Relaxed structures from a DFT study of these cases:
- (cyclopentadienyl)tris(dimethylamido)hafnium adsorbed on a full inhibitor layer of HCOOH (bound by HCOOH → CHO2* + ½ H2; 6.7 per nm²) on bare Cu(111)
- the reaction HfCp(NMe2)3 → C11H22HfN3* + H* (by C-H scission; HfCp(NMe2)3 = (cyclopentadienyl)tris(dimethylamido)hafnium) at a full inhibitor layer of HCOOH (bound by HCOOH → CHO2* + ½ H2; 6.7 per nm²) on bare Cu(111)
- the reaction [CHO2]* + HfCp(NMe2)3 → NMe2* + [CHO2]Hf(C5H5)(NMe2)2* (HfCp(NMe2)3 = (cyclopentadienyl)tris(dimethylamido)hafnium) at a full inhibitor layer of HCOOH (bound by HCOOH → CHO2* + ½ H2; 6.7 per nm²) on bare Cu(111)
- the reaction HfCp(NMe2)3 → Hf(C5H5)(NMe2)2* + NMe2* (HfCp(NMe2)3 = (cyclopentadienyl)tris(dimethylamido)hafnium) at a full inhibitor layer of HCOOH (bound by HCOOH → CHO2* + ½ H2; 6.7 per nm²) on bare Cu(111)
- (cyclopentadienyl)tris(dimethylamido)hafnium adsorbed on a full inhibitor layer of HCOOH (bound by HCOOH → CHO2* + ½ H2; 6.7 per nm²), less one molecule per cell, on bare Cu(111)
- the reaction HfCp(NMe2)3 → C11H22HfN3* + H* (by C-H scission; HfCp(NMe2)3 = (cyclopentadienyl)tris(dimethylamido)hafnium) at a full inhibitor layer of HCOOH (bound by HCOOH → CHO2* + ½ H2; 6.7 per nm²), less one molecule per cell, on bare Cu(111)
- the reaction [CHO2]* + HfCp(NMe2)3 → NMe2* + [CHO2]Hf(C5H5)(NMe2)2* (HfCp(NMe2)3 = (cyclopentadienyl)tris(dimethylamido)hafnium) at a full inhibitor layer of HCOOH (bound by HCOOH → CHO2* + ½ H2; 6.7 per nm²), less one molecule per cell, on bare Cu(111)
- the reaction HfCp(NMe2)3 → Hf(C5H5)(NMe2)2* + NMe2* (HfCp(NMe2)3 = (cyclopentadienyl)tris(dimethylamido)hafnium) at a full inhibitor layer of HCOOH (bound by HCOOH → CHO2* + ½ H2; 6.7 per nm²), less one molecule per cell, on bare Cu(111)

They can include metastable forms and reference structures, such as a clean host or a free molecule. Learned potentials proposed many of the starting structures, and made any amorphous part.

A slab (C21Cu108H33HfN3O20), relaxed in r2SCAN+rVV10 with the first 54 atoms held:
186
Lattice="13.0813 0 0 -6.5407 11.3288 0 0 0 30" pbc="T T F"
Cu 2.907 0 6
Cu 7.267 0 6
Cu 11.628 0 6
Cu 0.727 1.259 6
Cu 5.087 1.259 6
Cu 9.448 1.259 6
Cu -1.454 2.518 6
Cu 2.907 2.518 6
Cu 7.267 2.518 6
Cu 0.727 3.776 6
Cu 5.087 3.776 6
Cu 9.448 3.776 6
Cu -1.454 5.035 6
Cu 2.907 5.035 6
Cu 7.267 5.035 6
Cu -3.634 6.294 6
Cu 0.727 6.294 6
Cu 5.087 6.294 6
Cu -1.454 7.553 6
Cu 2.907 7.553 6
Cu 7.267 7.553 6
Cu -3.634 8.811 6
Cu 0.727 8.811 6
Cu 5.087 8.811 6
Cu -5.814 10.07 6
Cu -1.453 10.07 6
Cu 2.907 10.07 6
Cu 1.454 0 8.056
Cu 5.814 0 8.056
Cu 10.174 0 8.056
Cu -0.727 1.259 8.056
Cu 3.634 1.259 8.056
Cu 7.994 1.259 8.056
Cu 1.454 2.518 8.056
Cu 5.814 2.518 8.056
Cu 10.174 2.518 8.056
Cu -0.727 3.776 8.056
Cu 3.634 3.776 8.056
Cu 7.994 3.776 8.056
Cu -2.907 5.035 8.056
Cu 1.454 5.035 8.056
Cu 5.814 5.035 8.056
Cu -0.727 6.294 8.056
Cu 3.634 6.294 8.056
Cu 7.994 6.294 8.056
Cu -2.907 7.553 8.056
Cu 1.454 7.553 8.056
Cu 5.814 7.553 8.056
Cu -5.087 8.811 8.056
Cu -0.727 8.811 8.056
Cu 3.634 8.811 8.056
Cu -2.907 10.07 8.056
Cu 1.454 10.07 8.056
Cu 5.814 10.07 8.056
Cu 2.163 1.229 10.095
Cu 6.525 1.239 10.136
Cu 10.891 1.248 10.082
Cu -0.02 2.502 10.117
Cu 4.371 2.511 10.089
Cu 8.713 2.485 10.09
Cu 6.54 3.744 10.088
Cu -2.173 3.768 10.1
Cu 2.151 3.762 10.075
Cu 4.346 5.019 10.113
Cu 8.698 5.038 10.094
Cu 2.164 6.263 10.118
Cu 6.516 6.284 10.112
Cu 4.35 7.547 10.075
Cu 2.165 8.801 10.12
Cu 6.533 8.78 10.087
Cu -0.018 10.031 10.147
Cu -4.323 10.053 10.12
Cu 4.346 10.071 10.087
Cu -2.177 11.308 10.142
Cu 2.144 11.304 10.086
Cu 6.547 11.305 10.055
Cu -0.013 5.027 10.154
Cu -2.189 6.289 10.152
Cu -0.018 7.53 10.162
Cu 8.721 7.528 10.151
Cu -2.197 8.781 10.159
Cu 2.903 2.489 12.025
Cu 9.416 3.752 12.047
Cu 7.281 10.031 12.038
Cu 0.715 1.217 12.125
Cu 9.457 1.214 12.091
Cu 7.328 2.487 12.146
Cu 0.693 3.699 12.148
Cu 5.11 3.768 12.133
Cu 2.885 4.948 12.136
Cu 7.214 5.028 12.097
Cu 5.02 6.317 12.123
Cu 2.916 7.527 12.082
Cu 5.085 8.864 12.089
Cu 2.915 10.084 12.125
Cu 0.671 11.303 12.141
Cu 5.147 11.318 12.059
Cu 2.878 0.013 12.191
Cu 5.079 1.293 12.158
Cu 11.548 2.509 12.157
Cu -1.464 5.001 12.164
Cu 0.737 6.246 12.196
Cu 9.403 6.22 12.197
Cu -1.479 7.531 12.221
Cu 7.206 7.52 12.152
Cu -3.7 8.786 12.217
Cu 0.772 8.777 12.204
Cu -1.483 10.045 12.17
O 12.783 0.434 13.825
O 3.021 11.3 13.849
O 6.151 4.503 13.858
O 4.097 6.877 13.886
O 3.036 4.131 13.977
O 7.34 0.061 14.11
O 2.836 0.545 14.108
O 4.851 1.555 14.094
O 11.402 2.174 14.134
O 7.621 2.832 14.119
O 0.93 3.35 14.089
O -1.581 4.931 14.104
O 9.378 5.677 14.125
O 1.08 6.339 14.139
O 7.167 7.469 14.127
O 1.358 8.571 14.115
O 4.829 8.992 14.058
O -1.528 9.973 14.116
O -1.495 7.729 14.191
O -4.14 8.846 14.163
C 8.494 0.075 14.549
C 12.096 1.234 14.549
C 4.435 7.913 14.544
C 2.041 3.638 14.579
C 6.87 3.721 14.564
C 3.845 1.059 14.657
C -2.642 5.259 14.67
C 1.327 7.44 14.678
C 8.053 8.145 14.702
C -1.538 8.872 14.709
H 8.636 0.198 15.631
H 12.132 1.048 15.632
H 2.185 3.418 15.649
H 4.35 7.848 15.64
H 6.813 3.866 15.651
H 3.833 1.102 15.757
H -2.664 5.165 15.767
H 1.562 7.428 15.755
H 8.047 8.13 15.804
H -1.581 8.911 15.809
H 3.964 5.084 15.885
H 3.734 10.024 16.199
H 6.176 6.473 16.328
H 6.017 9.453 16.562
C 4.479 5.135 16.835
H 1.658 5.022 16.947
H 0.269 6.098 16.935
C 5.66 5.877 17.069
H 2.453 9.372 17.236
C 3.477 9.752 17.233
C 1.058 5.676 17.575
C 5.766 9.247 17.614
N 4.406 8.764 17.753
H 3.498 10.677 17.831
C 4.143 4.466 18.04
H 6.485 8.523 18.005
H 3.288 3.825 18.197
N 1.875 6.709 18.176
H 0.356 8.187 18.154
H 5.912 10.185 18.171
H 0.554 5.064 18.339
C 6.043 5.683 18.418
Hf 3.881 6.951 18.541
H 6.897 6.123 18.912
C 1.021 7.669 18.863
C 5.107 4.803 19.017
H 1.613 8.427 19.383
H 0.382 7.176 19.611
H 5.122 4.467 20.043
N 3.88 7.412 20.532
H 4.862 9.259 20.458
H 2.848 5.634 20.978
C 4.488 8.544 21.193
C 3.343 6.468 21.487
H 5.329 8.245 21.838
H 3.764 9.068 21.837
H 4.122 6.044 22.142
H 2.593 6.94 22.141

A slab (C21Cu108H33HfN3O20), relaxed in r2SCAN+rVV10 with the first 54 atoms held:
186
Lattice="13.0813 0 0 -6.5407 11.3288 0 0 0 30" pbc="T T F"
Cu 2.907 0 6
Cu 7.267 0 6
Cu 11.628 0 6
Cu 0.727 1.259 6
Cu 5.087 1.259 6
Cu 9.448 1.259 6
Cu -1.454 2.518 6
Cu 2.907 2.518 6
Cu 7.267 2.518 6
Cu 0.727 3.776 6
Cu 5.087 3.776 6
Cu 9.448 3.776 6
Cu -1.454 5.035 6
Cu 2.907 5.035 6
Cu 7.267 5.035 6
Cu -3.634 6.294 6
Cu 0.727 6.294 6
Cu 5.087 6.294 6
Cu -1.454 7.553 6
Cu 2.907 7.553 6
Cu 7.267 7.553 6
Cu -3.634 8.811 6
Cu 0.727 8.811 6
Cu 5.087 8.811 6
Cu -5.814 10.07 6
Cu -1.453 10.07 6
Cu 2.907 10.07 6
Cu 1.454 0 8.056
Cu 5.814 0 8.056
Cu 10.174 0 8.056
Cu -0.727 1.259 8.056
Cu 3.634 1.259 8.056
Cu 7.994 1.259 8.056
Cu 1.454 2.518 8.056
Cu 5.814 2.518 8.056
Cu 10.174 2.518 8.056
Cu -0.727 3.776 8.056
Cu 3.634 3.776 8.056
Cu 7.994 3.776 8.056
Cu -2.907 5.035 8.056
Cu 1.454 5.035 8.056
Cu 5.814 5.035 8.056
Cu -0.727 6.294 8.056
Cu 3.634 6.294 8.056
Cu 7.994 6.294 8.056
Cu -2.907 7.553 8.056
Cu 1.454 7.553 8.056
Cu 5.814 7.553 8.056
Cu -5.087 8.811 8.056
Cu -0.727 8.811 8.056
Cu 3.634 8.811 8.056
Cu -2.907 10.07 8.056
Cu 1.454 10.07 8.056
Cu 5.814 10.07 8.056
Cu 2.156 1.242 10.091
Cu 6.532 1.233 10.125
Cu 10.897 1.244 10.084
Cu -0.021 2.507 10.117
Cu 4.364 2.508 10.09
Cu 8.732 2.5 10.108
Cu 6.535 3.736 10.081
Cu 2.154 3.767 10.084
Cu 10.899 3.775 10.11
Cu -0.004 5.028 10.146
Cu 4.34 5.02 10.113
Cu 8.688 5.023 10.089
Cu -2.183 6.287 10.132
Cu 2.171 6.272 10.131
Cu 6.512 6.279 10.101
Cu 8.72 7.526 10.112
Cu 4.349 7.552 10.078
Cu -2.189 8.791 10.133
Cu 2.166 8.798 10.139
Cu 6.541 8.79 10.098
Cu -4.335 10.073 10.104
Cu 4.347 10.075 10.092
Cu -2.175 11.312 10.133
Cu 2.15 11.308 10.089
Cu 6.555 11.292 10.085
Cu -0.019 7.533 10.168
Cu -0.015 10.031 10.151
Cu 2.892 2.496 12.04
Cu 0.706 1.225 12.13
Cu 9.465 1.21 12.1
Cu 7.33 2.471 12.115
Cu 11.542 2.524 12.136
Cu 5.09 3.761 12.129
Cu 9.405 3.786 12.109
Cu -1.431 5.027 12.148
Cu 7.174 5.004 12.09
Cu 9.392 6.245 12.139
Cu 5.015 6.312 12.119
Cu 2.924 7.536 12.124
Cu 7.221 7.466 12.121
Cu -3.683 8.788 12.128
Cu 5.096 8.859 12.08
Cu -5.771 10.023 12.111
Cu 2.915 10.08 12.129
Cu 0.675 11.293 12.142
Cu 5.15 11.317 12.081
Cu 2.9 0.043 12.158
Cu 5.096 1.295 12.15
Cu 0.702 3.703 12.156
Cu 2.893 4.949 12.155
Cu 0.742 6.265 12.187
Cu -1.519 7.544 12.214
Cu 0.754 8.777 12.22
Cu -1.494 10.053 12.175
O 12.737 0.507 13.85
O 6.203 4.46 13.892
O 9.312 5.14 13.903
O 3.971 6.991 13.914
O -4.759 9.389 13.905
O 3.01 11.239 13.877
O 2.803 0.793 14.025
O 3.014 4.277 14.04
O 7.324 0.007 14.113
O 4.9 1.601 14.096
O 11.344 2.243 14.117
O 7.611 2.724 14.082
O 0.934 3.424 14.102
O -1.543 4.987 14.112
O 0.926 6.344 14.146
O 7.275 7.419 14.121
O 4.949 9.004 14.058
O -1.719 9.995 14.129
O -1.905 7.756 14.175
O 1.078 8.587 14.185
C 8.475 0.003 14.564
C 3.825 1.231 14.62
C 12.067 1.332 14.554
C 6.879 3.609 14.557
C 1.998 3.818 14.63
C -2.689 5.026 14.577
C 4.474 7.964 14.56
C 7.748 8.478 14.581
C 1.027 7.448 14.72
C -1.882 8.899 14.705
H 12.141 1.207 15.643
H 8.607 0.093 15.651
H 3.752 1.32 15.715
H 2.069 3.743 15.726
H 6.803 3.673 15.65
H -2.807 4.947 15.666
H 4.495 7.879 15.657
H 7.659 8.647 15.665
H 5.221 5.259 15.85
H 1.078 7.428 15.821
H -2.024 8.932 15.798
H 5.1 10.214 16.269
H 7.538 5.75 16.368
H 8.886 6.869 16.43
H 2.81 9.231 16.51
H 2.918 6.309 16.595
C 4.842 5.25 16.863
C 8.17 6.313 17.053
C 3.61 5.813 17.26
C 5.257 9.997 17.336
H 6.326 9.826 17.484
C 3.068 9.099 17.575
H 8.764 5.608 17.659
H -4.259 8.773 17.84
N 4.478 8.843 17.765
N 7.393 7.208 17.887
H 4.978 10.894 17.909
C 5.446 4.684 18.014
H 2.46 8.285 17.972
H 6.404 4.185 18.053
H 2.762 10.022 18.09
Hf 5.418 7.168 18.474
C 8.291 8.133 18.563
C 3.452 5.611 18.65
C 4.589 4.905 19.118
H -4.021 7.597 19.141
H 2.62 5.938 19.257
H 7.747 8.781 19.253
H 4.771 4.602 20.138
N 5.612 7.711 20.43
H 4.281 9.321 20.496
H 7.015 6.172 20.725
C 4.887 8.717 21.171
C 6.45 6.913 21.3
H 5.574 9.389 21.709
H 7.182 7.537 21.834
H 4.221 8.272 21.928
H 5.867 6.372 22.062

A slab (C10Cu108H10O20), relaxed in r2SCAN+rVV10 with the first 54 atoms held:
148
Lattice="13.0813 0 0 -6.5407 11.3288 0 0 0 22.5" pbc="T T F"
Cu 2.907 0 6
Cu 7.267 0 6
Cu 11.628 0 6
Cu 0.727 1.259 6
Cu 5.087 1.259 6
Cu 9.448 1.259 6
Cu -1.454 2.518 6
Cu 2.907 2.518 6
Cu 7.267 2.518 6
Cu 0.727 3.776 6
Cu 5.087 3.776 6
Cu 9.448 3.776 6
Cu -1.454 5.035 6
Cu 2.907 5.035 6
Cu 7.267 5.035 6
Cu -3.634 6.294 6
Cu 0.727 6.294 6
Cu 5.087 6.294 6
Cu -1.454 7.553 6
Cu 2.907 7.553 6
Cu 7.267 7.553 6
Cu -3.634 8.811 6
Cu 0.727 8.811 6
Cu 5.087 8.811 6
Cu -5.814 10.07 6
Cu -1.453 10.07 6
Cu 2.907 10.07 6
Cu 1.454 0 8.056
Cu 5.814 0 8.056
Cu 10.174 0 8.056
Cu -0.727 1.259 8.056
Cu 3.634 1.259 8.056
Cu 7.994 1.259 8.056
Cu 1.454 2.518 8.056
Cu 5.814 2.518 8.056
Cu 10.174 2.518 8.056
Cu -0.727 3.776 8.056
Cu 3.634 3.776 8.056
Cu 7.994 3.776 8.056
Cu -2.907 5.035 8.056
Cu 1.454 5.035 8.056
Cu 5.814 5.035 8.056
Cu -0.727 6.294 8.056
Cu 3.634 6.294 8.056
Cu 7.994 6.294 8.056
Cu -2.907 7.553 8.056
Cu 1.454 7.553 8.056
Cu 5.814 7.553 8.056
Cu -5.087 8.811 8.056
Cu -0.727 8.811 8.056
Cu 3.634 8.811 8.056
Cu -2.907 10.07 8.056
Cu 1.454 10.07 8.056
Cu 5.814 10.07 8.056
Cu 2.197 1.244 10.084
Cu 6.525 1.23 10.135
Cu 10.877 1.239 10.054
Cu -0.02 2.508 10.077
Cu 4.37 2.511 10.104
Cu 8.716 2.5 10.108
Cu 6.54 3.743 10.08
Cu 2.157 3.762 10.078
Cu 10.887 3.777 10.099
Cu -0.015 5.027 10.136
Cu 4.345 5.022 10.107
Cu 8.709 5.018 10.124
Cu -2.188 6.292 10.145
Cu 2.169 6.27 10.119
Cu 6.518 6.282 10.1
Cu 8.721 7.53 10.14
Cu 4.352 7.553 10.09
Cu 2.16 8.798 10.138
Cu 6.532 8.783 10.096
Cu 4.332 10.046 10.087
Cu -4.331 10.056 10.123
Cu -2.177 11.304 10.145
Cu 2.154 11.314 10.108
Cu 6.545 11.304 10.052
Cu -0.019 7.536 10.16
Cu -2.203 8.785 10.159
Cu -0.016 10.031 10.155
Cu 5.142 11.323 12.036
Cu 0.712 1.214 12.057
Cu 9.462 1.188 12.109
Cu 2.901 2.513 12.076
Cu 7.294 2.479 12.124
Cu 11.653 2.451 12.07
Cu 0.683 3.684 12.117
Cu 5.111 3.776 12.121
Cu -1.453 5 12.15
Cu 2.878 4.957 12.133
Cu 7.216 5.033 12.091
Cu 5.02 6.311 12.119
Cu 2.924 7.533 12.114
Cu 7.206 7.526 12.124
Cu 5.095 8.876 12.134
Cu 2.922 10.079 12.15
Cu 7.25 10.084 12.069
Cu 2.855 0.025 12.191
Cu 5.066 1.279 12.166
Cu 9.413 3.773 12.158
Cu 0.737 6.237 12.165
Cu 9.408 6.241 12.184
Cu -1.489 7.536 12.213
Cu -3.723 8.805 12.214
Cu 0.765 8.763 12.227
Cu -1.488 10.049 12.174
Cu 0.688 11.299 12.157
O 10.301 2.436 13.538
O 6.062 4.522 13.827
O 2.945 3.918 13.914
O 4 6.884 13.879
O 3.031 10.898 13.987
O 7.375 0.007 14.106
O 2.783 0.544 14.106
O 4.82 1.506 14.098
O 7.452 2.785 14.079
O 0.785 3.329 14.078
O -1.579 4.925 14.091
O 9.388 5.682 14.093
O 1.032 6.247 14.106
O 7.191 7.383 14.078
O 4.95 8.899 14.131
O -1.566 9.964 14.116
O -1.554 7.721 14.178
O 1.239 8.485 14.162
O -4.206 8.865 14.155
C 6.769 3.717 14.528
C 1.894 3.623 14.565
C 4.482 7.84 14.575
C 1.957 11.162 14.612
C 3.801 1.04 14.659
C -2.63 5.292 14.656
C 1.198 7.341 14.689
C 8.016 8.112 14.677
C -1.598 8.861 14.704
C 10.608 2.198 14.821
H 11.481 1.532 14.925
H 6.771 3.888 15.612
H 1.99 3.607 15.66
H 4.462 7.697 15.665
H 2.043 11.266 15.702
H 3.782 1.089 15.758
O 10.009 2.658 15.754
H -2.645 5.25 15.753
H 1.328 7.301 15.782
H 7.978 8.098 15.776
H -1.662 8.893 15.802

A slab (C21Cu108H33HfN3O20), relaxed in r2SCAN+rVV10 with the first 54 atoms held:
186
Lattice="13.0813 0 0 -6.5407 11.3288 0 0 0 30" pbc="T T F"
Cu 2.907 0 6
Cu 7.267 0 6
Cu 11.628 0 6
Cu 0.727 1.259 6
Cu 5.087 1.259 6
Cu 9.448 1.259 6
Cu -1.454 2.518 6
Cu 2.907 2.518 6
Cu 7.267 2.518 6
Cu 0.727 3.776 6
Cu 5.087 3.776 6
Cu 9.448 3.776 6
Cu -1.454 5.035 6
Cu 2.907 5.035 6
Cu 7.267 5.035 6
Cu -3.634 6.294 6
Cu 0.727 6.294 6
Cu 5.087 6.294 6
Cu -1.454 7.553 6
Cu 2.907 7.553 6
Cu 7.267 7.553 6
Cu -3.634 8.811 6
Cu 0.727 8.811 6
Cu 5.087 8.811 6
Cu -5.814 10.07 6
Cu -1.453 10.07 6
Cu 2.907 10.07 6
Cu 1.454 0 8.056
Cu 5.814 0 8.056
Cu 10.174 0 8.056
Cu -0.727 1.259 8.056
Cu 3.634 1.259 8.056
Cu 7.994 1.259 8.056
Cu 1.454 2.518 8.056
Cu 5.814 2.518 8.056
Cu 10.174 2.518 8.056
Cu -0.727 3.776 8.056
Cu 3.634 3.776 8.056
Cu 7.994 3.776 8.056
Cu -2.907 5.035 8.056
Cu 1.454 5.035 8.056
Cu 5.814 5.035 8.056
Cu -0.727 6.294 8.056
Cu 3.634 6.294 8.056
Cu 7.994 6.294 8.056
Cu -2.907 7.553 8.056
Cu 1.454 7.553 8.056
Cu 5.814 7.553 8.056
Cu -5.087 8.811 8.056
Cu -0.727 8.811 8.056
Cu 3.634 8.811 8.056
Cu -2.907 10.07 8.056
Cu 1.454 10.07 8.056
Cu 5.814 10.07 8.056
Cu 6.543 11.304 10.027
Cu 2.182 1.236 10.097
Cu 10.892 1.239 10.084
Cu -0.02 2.497 10.099
Cu 4.374 2.502 10.099
Cu 8.707 2.489 10.084
Cu 6.542 3.74 10.08
Cu -2.176 3.768 10.079
Cu 2.152 3.758 10.075
Cu -0.012 5.027 10.132
Cu 4.342 5.011 10.096
Cu 8.697 5.043 10.081
Cu -2.189 6.296 10.142
Cu 2.166 6.268 10.113
Cu 6.515 6.287 10.094
Cu 8.723 7.542 10.141
Cu 4.35 7.553 10.077
Cu 2.162 8.807 10.143
Cu 6.537 8.794 10.106
Cu -4.339 10.063 10.139
Cu 4.341 10.052 10.106
Cu 2.167 11.311 10.12
Cu 6.533 1.231 10.151
Cu -0.019 7.539 10.161
Cu -2.197 8.793 10.162
Cu -0.008 10.039 10.169
Cu -2.175 11.304 10.153
Cu 9.419 3.777 12.019
Cu 0.702 1.21 12.096
Cu 9.477 1.249 12.115
Cu 2.909 2.504 12.056
Cu 11.607 2.499 12.13
Cu 0.682 3.679 12.125
Cu 5.121 3.761 12.112
Cu 2.875 4.947 12.122
Cu -1.469 4.993 12.131
Cu 7.217 5.029 12.076
Cu 5.018 6.29 12.087
Cu 2.913 7.523 12.093
Cu 7.209 7.519 12.127
Cu 5.082 8.829 12.132
Cu 7.242 10.086 12.105
Cu 5.134 11.32 12.074
Cu 2.893 0.033 12.208
Cu 5.098 1.28 12.175
Cu 7.333 2.495 12.158
Cu 0.727 6.225 12.161
Cu 9.398 6.234 12.176
Cu -1.497 7.529 12.212
Cu -3.722 8.813 12.215
Cu 0.771 8.756 12.229
Cu -1.464 10.044 12.191
Cu 2.945 10.099 12.185
Cu 0.732 11.314 12.176
H 6.525 11.316 13.073
O 10.553 2.073 13.886
O 2.991 3.877 13.906
O 6.055 4.498 13.854
O 3.956 6.76 13.864
O 7.429 0.008 14.125
O 2.852 0.542 14.144
O 4.897 1.487 14.123
O 0.831 3.292 14.094
O -1.635 4.871 14.066
O 9.344 5.66 14.105
O 0.997 6.199 14.114
O 7.227 7.357 14.094
O 4.975 8.734 14.139
O -1.535 9.929 14.143
O 3.003 10.567 14.148
O 7.552 2.857 14.153
O -1.602 7.685 14.191
O 1.157 8.44 14.184
O -4.211 8.886 14.175
C 1.959 3.545 14.563
C 6.787 3.747 14.569
C -2.675 5.25 14.643
C 4.466 7.686 14.567
C 3.877 1.032 14.687
C 1.137 7.294 14.7
C 8.042 8.094 14.69
C -1.61 8.824 14.72
C 1.924 10.927 14.684
C 10.385 2.185 15.121
H -6.028 10.835 15.345
H 0.315 1.271 15.384
H 9.379 1.952 15.502
H 2.088 3.452 15.653
H 6.736 3.921 15.655
H -2.672 5.194 15.744
H 4.441 7.526 15.658
H 3.863 1.089 15.789
H 1.264 7.251 15.795
H 8.025 8.056 15.793
H -1.68 8.852 15.82
H 1.89 10.889 15.787
O 11.264 2.57 15.94
H -0.34 4.508 15.904
C 0.36 0.367 15.997
H 5.306 9.722 15.976
H 1.202 0.461 16.683
C 4.993 10.514 16.653
N 12.206 0.255 16.774
C -0.136 4.955 16.873
H 0.939 5.197 16.919
H -0.671 5.918 16.926
H 4.064 10.401 17.205
H 8.921 0.701 17.498
H 8.836 3.363 17.727
Hf 11.794 2.195 17.991
N -0.504 4.08 17.965
C 9.385 1.28 18.282
H 2.408 1.378 18.342
H 1.7 3.004 18.342
C 9.323 2.682 18.411
C 1.723 2.057 18.879
N 0.392 1.495 18.997
H -5.455 10.822 19.093
C -0.2 4.715 19.233
H 0.858 5.015 19.282
C 10.158 0.773 19.351
H -0.8 5.626 19.382
H 3.841 11.062 19.537
C 10.058 3.049 19.561
C 0.482 0.217 19.669
H 6.041 11.099 19.822
H 2.173 2.226 19.87
H 10.21 4.055 19.919
C 10.579 1.867 20.143
H -0.379 4.043 20.076
H 0.966 0.315 20.653
H 11.195 1.811 21.028

A slab (C21Cu108H33HfN3O20), relaxed in r2SCAN+rVV10 with the first 54 atoms held:
186
Lattice="13.0813 0 0 -6.5407 11.3288 0 0 0 30" pbc="T T F"
Cu 2.907 0 6
Cu 7.267 0 6
Cu 11.628 0 6
Cu 0.727 1.259 6
Cu 5.087 1.259 6
Cu 9.448 1.259 6
Cu -1.454 2.518 6
Cu 2.907 2.518 6
Cu 7.267 2.518 6
Cu 0.727 3.776 6
Cu 5.087 3.776 6
Cu 9.448 3.776 6
Cu -1.454 5.035 6
Cu 2.907 5.035 6
Cu 7.267 5.035 6
Cu -3.634 6.294 6
Cu 0.727 6.294 6
Cu 5.087 6.294 6
Cu -1.454 7.553 6
Cu 2.907 7.553 6
Cu 7.267 7.553 6
Cu -3.634 8.811 6
Cu 0.727 8.811 6
Cu 5.087 8.811 6
Cu -5.814 10.07 6
Cu -1.453 10.07 6
Cu 2.907 10.07 6
Cu 1.454 0 8.056
Cu 5.814 0 8.056
Cu 10.174 0 8.056
Cu -0.727 1.259 8.056
Cu 3.634 1.259 8.056
Cu 7.994 1.259 8.056
Cu 1.454 2.518 8.056
Cu 5.814 2.518 8.056
Cu 10.174 2.518 8.056
Cu -0.727 3.776 8.056
Cu 3.634 3.776 8.056
Cu 7.994 3.776 8.056
Cu -2.907 5.035 8.056
Cu 1.454 5.035 8.056
Cu 5.814 5.035 8.056
Cu -0.727 6.294 8.056
Cu 3.634 6.294 8.056
Cu 7.994 6.294 8.056
Cu -2.907 7.553 8.056
Cu 1.454 7.553 8.056
Cu 5.814 7.553 8.056
Cu -5.087 8.811 8.056
Cu -0.727 8.811 8.056
Cu 3.634 8.811 8.056
Cu -2.907 10.07 8.056
Cu 1.454 10.07 8.056
Cu 5.814 10.07 8.056
Cu 6.541 11.309 10.029
Cu 2.18 1.235 10.086
Cu 6.526 1.237 10.142
Cu 10.896 1.248 10.092
Cu -0.02 2.503 10.122
Cu 4.373 2.511 10.092
Cu 8.707 2.48 10.086
Cu 6.544 3.743 10.085
Cu -2.164 3.761 10.104
Cu 2.145 3.759 10.071
Cu 4.35 5.02 10.095
Cu 8.702 5.039 10.09
Cu 2.159 6.265 10.105
Cu 6.519 6.285 10.106
Cu 8.717 7.536 10.148
Cu 4.353 7.55 10.076
Cu 2.158 8.8 10.118
Cu 6.533 8.793 10.103
Cu -4.339 10.057 10.136
Cu 4.345 10.062 10.086
Cu -2.18 11.306 10.145
Cu 2.145 11.302 10.083
Cu -0.018 5.026 10.16
Cu -2.19 6.287 10.157
Cu -0.023 7.534 10.163
Cu -2.202 8.783 10.16
Cu -0.019 10.031 10.154
Cu 2.901 2.502 12.037
Cu 9.433 3.734 12.026
Cu 0.717 1.208 12.095
Cu 9.463 1.205 12.088
Cu 5.123 3.77 12.114
Cu 2.883 4.965 12.091
Cu 7.23 5.027 12.09
Cu 5.016 6.312 12.111
Cu 2.905 7.522 12.074
Cu 7.195 7.535 12.136
Cu 5.054 8.848 12.118
Cu 2.917 10.085 12.113
Cu 7.244 10.081 12.095
Cu 0.683 11.304 12.149
Cu 5.146 11.318 12.075
Cu 2.895 0.029 12.198
Cu 5.089 1.295 12.161
Cu 7.337 2.488 12.164
Cu 11.58 2.466 12.203
Cu 0.69 3.686 12.163
Cu -1.481 4.986 12.18
Cu 0.728 6.238 12.183
Cu 9.394 6.225 12.183
Cu -1.486 7.532 12.223
Cu -3.721 8.803 12.216
Cu 0.776 8.772 12.215
Cu -1.481 10.041 12.172
H 6.563 11.286 13.068
O 6.144 4.551 13.845
O 3.133 4.015 13.867
O 4.073 6.785 13.915
O 3.039 11.273 13.907
O 7.349 0.013 14.122
O 2.854 0.569 14.119
O 4.888 1.534 14.107
O 0.976 3.453 14.132
O -1.676 4.954 14.127
O 9.335 5.829 14.142
O 1.039 6.303 14.135
O 7.13 7.509 14.105
O 4.776 8.903 14.11
O -1.548 9.976 14.121
O 11.615 2.094 14.176
O 7.524 2.818 14.17
O -1.514 7.734 14.204
O 1.316 8.536 14.159
O -4.176 8.884 14.173
H 9.712 2.736 14.488
C 2.119 3.703 14.56
C 6.806 3.75 14.577
C 4.426 7.8 14.579
C 1.955 11.306 14.58
C 3.873 1.064 14.669
C -2.703 5.396 14.693
C 1.242 7.399 14.698
C 8.003 8.186 14.695
C -1.567 8.879 14.717
C 10.692 2.483 14.922
H 0.524 1.451 15.39
H -5.81 11.024 15.478
H 2.286 3.627 15.647
H 6.736 3.915 15.662
H 4.401 7.697 15.676
H 5.253 10.202 15.71
H 2.067 11.316 15.676
H 3.858 1.111 15.771
H -2.704 5.364 15.795
H 1.38 7.369 15.793
H 7.967 8.179 15.798
H -1.626 8.921 15.817
C 0.559 0.596 16.069
H -0.412 5.316 16.132
O 10.769 2.608 16.176
H 0.155 3.696 16.403
C 5.024 10.945 16.475
N 12.372 0.543 16.79
H 1.37 0.751 16.778
C -0.055 4.645 16.92
H 4.049 10.908 16.955
H 0.909 5.025 17.297
H -1.765 6.419 17.811
H 8.832 1.272 17.907
N -1.026 4.457 17.984
Hf -1.31 2.457 18.082
C -1.416 5.707 18.575
C 9.473 1.616 18.705
H 8.996 3.783 18.791
N 0.583 2.099 18.878
H -6.117 11.321 18.879
H 2.078 0.603 19.036
H -0.574 6.192 19.096
C 9.556 2.942 19.172
H 2.464 2.998 19.244
C 1.027 0.791 19.312
H 1.075 4.105 19.276
H -2.221 5.567 19.297
H 4.06 11.11 19.306
C 10.413 0.837 19.428
C 1.404 3.1 19.529
C 10.544 2.985 20.19
H 0.976 0.686 20.41
C 11.061 1.683 20.357
H 1.368 3.003 20.629
H -2.224 3.858 20.742
H 11.84 1.392 21.044
